Relaxed structures from a DFT study of HCl adsorbed on fluorinated rutile TiO2(110), with 5.2 terminal F and 5.2 bridging F per nm²

They can include metastable forms and reference structures, such as a clean host or a free molecule. Learned potentials proposed many of the starting structures, and made any amorphous part.

A slab (ClF12H13O72Ti36), relaxed in r2SCAN+rVV10 with the first 54 atoms held:
134
Lattice="10.9719 0 0 3.3121 10.4601 0 0 0 28" pbc="T T F"
H 0.694 0.504 5
H 3.074 2.247 5
H 5.455 3.991 5
H 7.835 5.734 5
H 10.216 7.477 5
H 12.597 9.221 5
H 6.2 1.511 5.433
O 2.484 1.582 5.391
O 4.865 3.325 5.391
H 8.581 3.255 5.433
H 10.962 4.998 5.433
O 7.245 5.068 5.391
H 2.371 6.741 5.433
O 9.626 6.812 5.391
H 4.751 8.485 5.433
O 12.007 8.555 5.391
H 7.132 10.228 5.433
O 3.415 10.299 5.391
O 6.676 0.872 6.001
O 9.057 2.615 6.001
O 11.438 4.358 6.001
O 2.846 6.102 6.001
O 5.227 7.845 6.001
O 7.608 9.588 6.001
Ti 0 0 7.27
Ti 5.486 0 7.27
O 9.032 0.152 7.27
O 4.321 1.591 7.27
Ti 2.381 1.743 7.27
Ti 7.867 1.743 7.27
O 11.413 1.895 7.27
O 6.701 3.335 7.27
Ti 4.761 3.487 7.27
Ti 10.247 3.487 7.27
O 2.821 3.639 7.27
O 9.082 5.078 7.27
Ti 1.656 5.23 7.27
Ti 7.142 5.23 7.27
O 5.202 5.382 7.27
O 11.463 6.821 7.27
Ti 4.037 6.973 7.27
Ti 9.523 6.973 7.27
O 7.583 7.125 7.27
O 2.871 8.565 7.27
Ti 6.417 8.717 7.27
Ti 11.903 8.717 7.27
O 9.963 8.869 7.27
O 5.252 10.308 7.27
O 6.676 0.872 8.538
O 9.057 2.615 8.538
O 11.438 4.358 8.538
O 2.846 6.102 8.538
O 5.227 7.845 8.538
O 7.608 9.588 8.538
O 2.405 1.734 9.28
O 4.787 3.478 9.279
O 7.168 5.221 9.28
O 9.548 6.964 9.279
O 11.926 8.706 9.281
O 3.337 10.451 9.279
O 8.619 0.723 10.53
Ti 6.676 0.854 10.501
O 4.76 0.999 10.542
O 11 2.466 10.528
Ti 9.061 2.593 10.498
O 7.141 2.742 10.545
O 2.409 4.209 10.529
Ti 11.438 4.341 10.499
O 9.522 4.486 10.544
O 4.79 5.953 10.528
Ti 2.852 6.079 10.499
O 11.903 6.228 10.544
O 7.171 7.696 10.53
Ti 5.227 7.828 10.498
O 3.311 7.972 10.543
O 9.551 9.44 10.528
Ti 7.613 9.567 10.501
O 5.692 9.715 10.546
Ti 1.16 0.827 10.568
Ti 3.539 2.569 10.576
Ti 5.918 4.311 10.573
Ti 8.296 6.054 10.573
Ti 10.686 7.802 10.559
Ti 13.065 9.545 10.582
O 2.394 1.738 11.82
O 4.774 3.481 11.821
O 7.155 5.227 11.82
O 9.537 6.971 11.823
O 11.916 8.712 11.822
O 3.323 10.456 11.819
O 6.69 0.854 12.524
O 9.077 2.599 12.52
O 11.455 4.34 12.52
O 2.868 6.086 12.52
O 5.242 7.827 12.518
O 7.631 9.577 12.522
Ti 5.45 0.057 13.733
Ti 7.831 1.798 13.709
Ti 10.213 3.541 13.715
Ti 12.592 5.288 13.708
Ti 4.004 7.028 13.715
Ti 6.382 8.776 13.704
O 9.028 0.165 13.811
O 4.357 1.555 13.775
O 11.409 1.91 13.808
O 6.739 3.3 13.769
O 2.819 3.653 13.806
O 9.117 5.04 13.767
O 5.201 5.398 13.809
O 11.5 6.782 13.758
O 7.583 7.141 13.802
O 2.909 8.527 13.768
O 9.96 8.884 13.817
O 5.286 10.271 13.764
Ti 10.948 0.043 13.907
Ti 2.354 1.79 13.904
Ti 4.736 3.532 13.906
Ti 7.118 5.271 13.907
Ti 9.494 7.019 13.872
Ti 11.88 8.76 13.901
F 6.691 0.878 15.017
F 9.068 2.61 15.017
F 11.449 4.355 15.018
F 2.856 6.096 15.018
F 5.241 7.84 15.015
F 7.604 9.582 15.014
F 9.589 6.913 15.643
F 2.427 1.688 15.653
F 4.81 3.436 15.656
F 7.194 5.183 15.658
F 11.962 8.631 15.652
F 3.363 10.403 15.655
H 9.783 8.345 17.156
Cl 9.462 9.458 17.712

A slab (ClF12H13O72Ti36), relaxed in r2SCAN+rVV10 with the first 54 atoms held:
134
Lattice="10.9719 0 0 3.3121 10.4601 0 0 0 28" pbc="T T F"
H 0.694 0.504 5
H 3.074 2.247 5
H 5.455 3.991 5
H 7.835 5.734 5
H 10.216 7.477 5
H 12.597 9.221 5
H 6.2 1.511 5.433
O 2.484 1.582 5.391
O 4.865 3.325 5.391
H 8.581 3.255 5.433
H 10.962 4.998 5.433
O 7.245 5.068 5.391
H 2.371 6.741 5.433
O 9.626 6.812 5.391
H 4.751 8.485 5.433
O 12.007 8.555 5.391
H 7.132 10.228 5.433
O 3.415 10.299 5.391
O 6.676 0.872 6.001
O 9.057 2.615 6.001
O 11.438 4.358 6.001
O 2.846 6.102 6.001
O 5.227 7.845 6.001
O 7.608 9.588 6.001
Ti 0 0 7.27
Ti 5.486 0 7.27
O 9.032 0.152 7.27
O 4.321 1.591 7.27
Ti 2.381 1.743 7.27
Ti 7.867 1.743 7.27
O 11.413 1.895 7.27
O 6.701 3.335 7.27
Ti 4.761 3.487 7.27
Ti 10.247 3.487 7.27
O 2.821 3.639 7.27
O 9.082 5.078 7.27
Ti 1.656 5.23 7.27
Ti 7.142 5.23 7.27
O 5.202 5.382 7.27
O 11.463 6.821 7.27
Ti 4.037 6.973 7.27
Ti 9.523 6.973 7.27
O 7.583 7.125 7.27
O 2.871 8.565 7.27
Ti 6.417 8.717 7.27
Ti 11.903 8.717 7.27
O 9.963 8.869 7.27
O 5.252 10.308 7.27
O 6.676 0.872 8.538
O 9.057 2.615 8.538
O 11.438 4.358 8.538
O 2.846 6.102 8.538
O 5.227 7.845 8.538
O 7.608 9.588 8.538
O 2.405 1.736 9.28
O 4.784 3.478 9.28
O 7.166 5.222 9.28
O 9.546 6.965 9.28
O 11.928 8.709 9.28
O 3.337 10.453 9.28
O 8.618 0.724 10.532
Ti 6.677 0.852 10.502
O 4.76 1 10.541
O 11 2.467 10.531
Ti 9.059 2.596 10.498
O 7.14 2.742 10.543
O 2.408 4.21 10.531
Ti 11.439 4.339 10.499
O 9.521 4.486 10.541
O 4.788 5.953 10.53
Ti 2.847 6.085 10.499
O 11.902 6.229 10.542
O 7.169 7.697 10.532
Ti 5.229 7.825 10.498
O 3.31 7.973 10.541
O 9.55 9.44 10.53
Ti 7.609 9.571 10.502
O 5.691 9.716 10.543
Ti 1.154 0.823 10.57
Ti 3.542 2.573 10.564
Ti 5.922 4.314 10.578
Ti 8.3 6.056 10.571
Ti 10.679 7.799 10.574
Ti 13.058 9.541 10.575
O 2.397 1.738 11.823
O 4.774 3.481 11.821
O 7.155 5.223 11.82
O 9.536 6.968 11.821
O 11.916 8.711 11.822
O 3.326 10.455 11.82
O 6.686 0.86 12.523
O 9.072 2.606 12.52
O 11.45 4.349 12.52
O 2.861 6.094 12.52
O 5.239 7.832 12.518
O 7.627 9.584 12.522
Ti 5.45 0.059 13.733
Ti 7.831 1.798 13.708
Ti 10.207 3.547 13.715
Ti 12.59 5.29 13.709
Ti 4.003 7.029 13.715
Ti 6.382 8.775 13.705
O 9.029 0.17 13.801
O 4.357 1.557 13.786
O 11.408 1.914 13.799
O 6.731 3.299 13.778
O 2.815 3.657 13.791
O 9.114 5.043 13.773
O 5.197 5.401 13.802
O 11.496 6.788 13.772
O 7.577 7.143 13.799
O 2.907 8.531 13.776
O 9.959 8.887 13.808
O 5.287 10.276 13.771
Ti 10.946 0.042 13.905
Ti 2.346 1.796 13.874
Ti 4.736 3.532 13.902
Ti 7.114 5.276 13.906
Ti 9.493 7.023 13.904
Ti 11.877 8.763 13.906
F 6.702 0.865 15.016
F 9.069 2.61 15.017
F 11.45 4.353 15.018
F 2.856 6.094 15.018
F 5.238 7.843 15.016
F 7.612 9.571 15.015
F 2.42 1.714 15.647
F 4.776 3.462 15.657
F 7.183 5.186 15.656
F 9.566 6.921 15.653
F 11.95 8.67 15.656
F 3.358 10.419 15.656
H 3.835 1.438 17.136
Cl 4.793 0.838 17.745

A slab (ClF12H13O72Ti36), relaxed in r2SCAN+rVV10 with the first 54 atoms held:
134
Lattice="10.9719 0 0 3.3121 10.4601 0 0 0 28" pbc="T T F"
H 0.694 0.504 5
H 3.074 2.247 5
H 5.455 3.991 5
H 7.835 5.734 5
H 10.216 7.477 5
H 12.597 9.221 5
H 6.2 1.511 5.433
O 2.484 1.582 5.391
O 4.865 3.325 5.391
H 8.581 3.255 5.433
H 10.962 4.998 5.433
O 7.245 5.068 5.391
H 2.371 6.741 5.433
O 9.626 6.812 5.391
H 4.751 8.485 5.433
O 12.007 8.555 5.391
H 7.132 10.228 5.433
O 3.415 10.299 5.391
O 6.676 0.872 6.001
O 9.057 2.615 6.001
O 11.438 4.358 6.001
O 2.846 6.102 6.001
O 5.227 7.845 6.001
O 7.608 9.588 6.001
Ti 0 0 7.27
Ti 5.486 0 7.27
O 9.032 0.152 7.27
O 4.321 1.591 7.27
Ti 2.381 1.743 7.27
Ti 7.867 1.743 7.27
O 11.413 1.895 7.27
O 6.701 3.335 7.27
Ti 4.761 3.487 7.27
Ti 10.247 3.487 7.27
O 2.821 3.639 7.27
O 9.082 5.078 7.27
Ti 1.656 5.23 7.27
Ti 7.142 5.23 7.27
O 5.202 5.382 7.27
O 11.463 6.821 7.27
Ti 4.037 6.973 7.27
Ti 9.523 6.973 7.27
O 7.583 7.125 7.27
O 2.871 8.565 7.27
Ti 6.417 8.717 7.27
Ti 11.903 8.717 7.27
O 9.963 8.869 7.27
O 5.252 10.308 7.27
O 6.676 0.872 8.538
O 9.057 2.615 8.538
O 11.438 4.358 8.538
O 2.846 6.102 8.538
O 5.227 7.845 8.538
O 7.608 9.588 8.538
O 2.406 1.734 9.28
O 4.786 3.477 9.28
O 7.168 5.221 9.28
O 9.549 6.964 9.279
O 11.929 8.707 9.28
O 3.336 10.449 9.281
O 8.619 0.722 10.529
Ti 6.678 0.852 10.501
O 4.76 0.998 10.543
O 11 2.465 10.527
Ti 9.059 2.596 10.498
O 7.141 2.741 10.546
O 2.409 4.209 10.529
Ti 11.441 4.336 10.499
O 9.522 4.485 10.543
O 4.79 5.952 10.527
Ti 2.848 6.084 10.499
O 11.903 6.228 10.545
O 7.171 7.696 10.529
Ti 5.23 7.824 10.498
O 3.311 7.972 10.544
O 9.551 9.439 10.528
Ti 7.612 9.568 10.501
O 5.692 9.714 10.545
Ti 1.162 0.827 10.579
Ti 3.54 2.57 10.57
Ti 5.918 4.312 10.574
Ti 8.299 6.053 10.574
Ti 10.679 7.796 10.569
Ti 13.066 9.547 10.563
O 2.393 1.738 11.82
O 4.774 3.481 11.82
O 7.154 5.227 11.821
O 9.536 6.97 11.82
O 11.916 8.713 11.823
O 3.324 10.456 11.82
O 6.689 0.853 12.522
O 9.078 2.601 12.518
O 11.455 4.339 12.52
O 2.868 6.086 12.52
O 5.245 7.828 12.519
O 7.63 9.576 12.523
Ti 5.449 0.058 13.733
Ti 7.829 1.801 13.704
Ti 10.212 3.541 13.715
Ti 12.592 5.288 13.707
Ti 4.003 7.028 13.715
Ti 6.385 8.773 13.707
O 9.029 0.165 13.805
O 4.356 1.554 13.774
O 11.41 1.909 13.809
O 6.738 3.3 13.764
O 2.818 3.653 13.806
O 9.117 5.039 13.767
O 5.2 5.398 13.809
O 11.501 6.782 13.756
O 7.583 7.141 13.811
O 2.909 8.527 13.767
O 9.962 8.884 13.816
O 5.286 10.27 13.767
Ti 10.949 0.042 13.905
Ti 2.354 1.788 13.906
Ti 4.734 3.534 13.904
Ti 7.118 5.273 13.907
Ti 9.498 7.016 13.9
Ti 11.879 8.765 13.873
F 6.694 0.879 15.014
F 9.066 2.608 15.015
F 11.449 4.356 15.017
F 2.855 6.096 15.017
F 5.238 7.84 15.017
F 7.605 9.584 15.017
F 11.957 8.641 15.644
F 2.428 1.689 15.655
F 4.812 3.434 15.653
F 7.194 5.173 15.655
F 9.599 6.899 15.65
F 3.357 10.403 15.656
H 10.551 8.921 17.163
Cl 9.572 9.537 17.72

A slab (ClF12H13O72Ti36), relaxed in r2SCAN+rVV10 with the first 54 atoms held:
134
Lattice="10.9719 0 0 3.3121 10.4601 0 0 0 28" pbc="T T F"
H 0.694 0.504 5
H 3.074 2.247 5
H 5.455 3.991 5
H 7.835 5.734 5
H 10.216 7.477 5
H 12.597 9.221 5
H 6.2 1.511 5.433
O 2.484 1.582 5.391
O 4.865 3.325 5.391
H 8.581 3.255 5.433
H 10.962 4.998 5.433
O 7.245 5.068 5.391
H 2.371 6.741 5.433
O 9.626 6.812 5.391
H 4.751 8.485 5.433
O 12.007 8.555 5.391
H 7.132 10.228 5.433
O 3.415 10.299 5.391
O 6.676 0.872 6.001
O 9.057 2.615 6.001
O 11.438 4.358 6.001
O 2.846 6.102 6.001
O 5.227 7.845 6.001
O 7.608 9.588 6.001
Ti 0 0 7.27
Ti 5.486 0 7.27
O 9.032 0.152 7.27
O 4.321 1.591 7.27
Ti 2.381 1.743 7.27
Ti 7.867 1.743 7.27
O 11.413 1.895 7.27
O 6.701 3.335 7.27
Ti 4.761 3.487 7.27
Ti 10.247 3.487 7.27
O 2.821 3.639 7.27
O 9.082 5.078 7.27
Ti 1.656 5.23 7.27
Ti 7.142 5.23 7.27
O 5.202 5.382 7.27
O 11.463 6.821 7.27
Ti 4.037 6.973 7.27
Ti 9.523 6.973 7.27
O 7.583 7.125 7.27
O 2.871 8.565 7.27
Ti 6.417 8.717 7.27
Ti 11.903 8.717 7.27
O 9.963 8.869 7.27
O 5.252 10.308 7.27
O 6.676 0.872 8.538
O 9.057 2.615 8.538
O 11.438 4.358 8.538
O 2.846 6.102 8.538
O 5.227 7.845 8.538
O 7.608 9.588 8.538
O 2.406 1.735 9.28
O 4.786 3.478 9.28
O 7.165 5.221 9.281
O 9.547 6.965 9.28
O 11.927 8.708 9.279
O 3.337 10.452 9.28
O 8.619 0.723 10.529
Ti 6.678 0.852 10.499
O 4.76 0.999 10.543
O 10.999 2.466 10.529
Ti 9.06 2.594 10.499
O 7.14 2.742 10.544
O 2.409 4.21 10.53
Ti 11.438 4.34 10.498
O 9.521 4.486 10.542
O 4.789 5.953 10.529
Ti 2.85 6.081 10.502
O 11.902 6.229 10.545
O 7.169 7.697 10.53
Ti 5.228 7.825 10.502
O 3.311 7.973 10.542
O 9.55 9.44 10.529
Ti 7.609 9.569 10.498
O 5.691 9.716 10.545
Ti 1.155 0.824 10.578
Ti 3.534 2.567 10.568
Ti 5.924 4.314 10.566
Ti 8.302 6.058 10.575
Ti 10.681 7.799 10.574
Ti 13.061 9.541 10.571
O 2.393 1.74 11.82
O 4.775 3.485 11.823
O 7.154 5.226 11.821
O 9.533 6.969 11.82
O 11.916 8.712 11.82
O 3.325 10.455 11.822
O 6.693 0.855 12.52
O 9.077 2.601 12.52
O 11.452 4.342 12.518
O 2.868 6.092 12.522
O 5.24 7.829 12.523
O 7.626 9.575 12.519
Ti 5.451 0.054 13.714
Ti 7.83 1.801 13.708
Ti 10.214 3.542 13.716
Ti 12.592 5.289 13.704
Ti 4 7.032 13.733
Ti 6.381 8.772 13.707
O 9.029 0.168 13.805
O 4.356 1.554 13.769
O 11.409 1.912 13.808
O 6.737 3.296 13.758
O 2.821 3.655 13.804
O 9.118 5.042 13.77
O 5.198 5.398 13.815
O 11.495 6.785 13.766
O 7.577 7.139 13.81
O 2.906 8.528 13.776
O 9.958 8.885 13.807
O 5.288 10.274 13.768
Ti 10.945 0.046 13.906
Ti 2.356 1.785 13.906
Ti 4.732 3.531 13.875
Ti 7.116 5.274 13.9
Ti 9.497 7.016 13.907
Ti 11.875 8.763 13.904
F 6.687 0.869 15.017
F 9.065 2.61 15.018
F 11.451 4.354 15.016
F 2.843 6.095 15.015
F 5.24 7.854 15.017
F 7.617 9.584 15.017
F 4.828 3.429 15.645
F 2.43 1.694 15.656
F 7.195 5.146 15.651
F 9.573 6.92 15.656
F 11.947 8.664 15.653
F 3.36 10.41 15.656
H 5.01 4.875 17.152
Cl 4.683 5.98 17.718
